Relaxed point defects in Hf2LiAl3 (R-3m)

Each is one defect in a periodic cell, named by the atoms that it adds and removes. Nearby atoms may have rearranged, and its site needn't be the most stable one. Unless it was free, the lattice is the bulk crystal's, which may come from another functional.

One Li vacancy (Al24Hf16Li7), relaxed in r2SCAN:
47
Lattice="5.3225 -3.0609 -8.3177 0 6.1218 16.6355 0 -6.1801 8.3393" pbc="T T T"
Li 2.661 -1.53 -4.159
Al 3.993 -5.386 -2.073
Al 2.661 -3.073 -2.077
Al 3.99 -0.766 -2.082
Al 1.321 -0.757 -2.004
Li 2.661 -4.62 0.011
Hf 2.676 -1.555 0.557
Al 2.662 -6.168 2.098
Al 1.329 -3.855 2.094
Al 3.991 -3.858 2.094
Al 3.99 0.766 2.082
Hf 2.65 -1.537 3.603
Li 0 -3.09 4.169
Li 2.661 1.53 4.159
Hf 2.65 -4.643 4.736
Hf 0 -0.017 4.689
Al 1.329 -2.325 6.245
Al 3.991 -2.322 6.246
Al 2.662 -0.012 6.241
Al 1.332 2.295 6.236
Al 0 -4.643 6.317
Al 4.002 2.304 6.314
Hf 2.676 -4.625 7.782
Hf 0 -0.013 7.766
Li 2.661 -1.56 8.328
Li 0 3.061 8.318
Hf 0 -3.094 8.882
Hf 2.646 1.506 8.875
Al 1.321 -5.423 10.343
Al 2.661 -3.107 10.416
Al 1.331 -0.797 10.411
Al 3.993 -0.794 10.412
Al 0 1.517 10.404
Al 1.332 3.827 10.4
Hf 0 -3.117 11.93
Hf 2.672 1.524 11.921
Li 0 -0.029 12.487
Hf 0 3.058 13.045
Hf 2.672 -1.582 13.054
Al 0 -1.575 14.57
Al 1.331 0.738 14.563
Hf 2.646 -1.564 16.1
Hf 0 3.036 16.093
Hf 0 -0.045 17.209
Al 4.001 -2.362 18.661
Al 0 4.585 18.657
Hf 0 -0.041 20.285

One Hf vacancy (Al24Hf15Li8, net moment 1.8 μB), relaxed in r2SCAN:
47
Lattice="5.3225 -3.0609 -8.3177 0 6.1218 16.6355 0 -6.1801 8.3393" pbc="T T T"
Li 2.675 -1.537 -4.151
Li 2.666 -4.617 0.02
Hf 2.661 -1.546 0.555
Al 2.67 -6.168 2.113
Al 1.332 -3.842 2.105
Al 3.996 -3.848 2.077
Al 3.983 0.757 2.101
Hf 2.651 -1.537 3.625
Li 0 -3.077 4.176
Li 2.647 1.524 4.167
Hf 2.671 -4.63 4.729
Al 3.993 -2.326 6.247
Al 3.975 -6.918 6.308
Al 1.347 -2.356 6.292
Al 2.697 -0.014 6.29
Hf 0 -0.018 7.635
Hf 2.674 -4.628 7.779
Li 2.656 -1.556 8.338
Li 0 3.055 8.328
Hf 0 -3.101 8.883
Hf 2.661 1.515 8.872
Al 1.336 -5.414 10.328
Al 2.653 -3.107 10.43
Al 1.326 -0.787 10.395
Al 3.99 -0.781 10.423
Al 0 1.509 10.384
Al 1.34 3.818 10.419
Hf 0 -3.11 11.948
Hf 2.672 1.524 11.942
Li 0 -0.029 12.478
Hf 2.651 -1.569 13.047
Hf 0 3.033 13.037
Al 1.348 -3.857 14.626
Al 3.993 -3.884 14.558
Al 0 -1.574 14.572
Al 1.329 0.735 14.565
Al 3.975 0.705 14.61
Al 2.626 3.046 14.607
Hf 2.649 -1.567 16.097
Hf 0 3.034 16.082
Hf 0 -0.046 17.22
Al 3.987 -2.353 18.646
Al 0 4.571 18.625
Hf 0 -0.043 20.251
Al 1.33 -0.823 22.876
Al 0 1.483 22.871
Li 0 -0.058 24.933

One Al vacancy (Al23Hf16Li8), relaxed in r2SCAN:
47
Lattice="5.3225 -3.0609 -8.3177 0 6.1218 16.6355 0 -6.1801 8.3393" pbc="T T T"
Al 3.994 -2.289 -6.219
Al 2.729 -3.035 -2.045
Li 5.257 -0.039 -0.064
Hf 5.318 -6.169 0.573
Hf 2.631 -1.56 0.565
Al 2.666 -6.167 2.113
Al 3.992 -3.856 2.09
Al 5.318 -1.544 2.068
Al 1.33 0.765 2.079
Al 3.989 0.759 2.06
Hf 2.666 -1.541 3.607
Li 2.727 -7.672 4.245
Li 2.671 1.526 4.157
Hf 2.636 -4.576 4.721
Hf 0.048 -0.076 4.707
Al 5.256 -4.676 6.225
Al 1.331 -2.325 6.249
Al 4.004 -2.308 6.25
Al 2.687 -0.013 6.241
Al 1.258 2.254 6.204
Al 3.992 2.296 6.238
Al 1.406 -6.903 6.294
Hf 2.615 -4.575 7.791
Hf 0.026 -0.072 7.778
Li 2.667 -1.555 8.33
Hf 5.311 -3.133 8.867
Hf 2.635 1.519 8.857
Al 2.665 -3.105 10.416
Al 1.332 -0.791 10.408
Al 3.992 -0.794 10.408
Al 5.318 1.516 10.4
Al 1.331 3.826 10.397
Hf 0.03 -3.091 11.935
Hf 2.672 1.545 11.948
Li 0.001 -0.02 12.486
Li 5.317 -0.034 12.486
Hf 2.648 -1.586 13.034
Hf 0.033 3.061 13.043
Al 5.298 -1.576 14.575
Al 1.331 0.735 14.566
Al 3.981 0.719 14.566
Hf 2.629 -1.588 16.09
Hf 0.013 3.057 16.1
Li 2.66 1.492 16.647
Li 5.314 -3.115 16.658
Al 1.329 2.262 18.726
Hf 0.027 -0.047 20.276
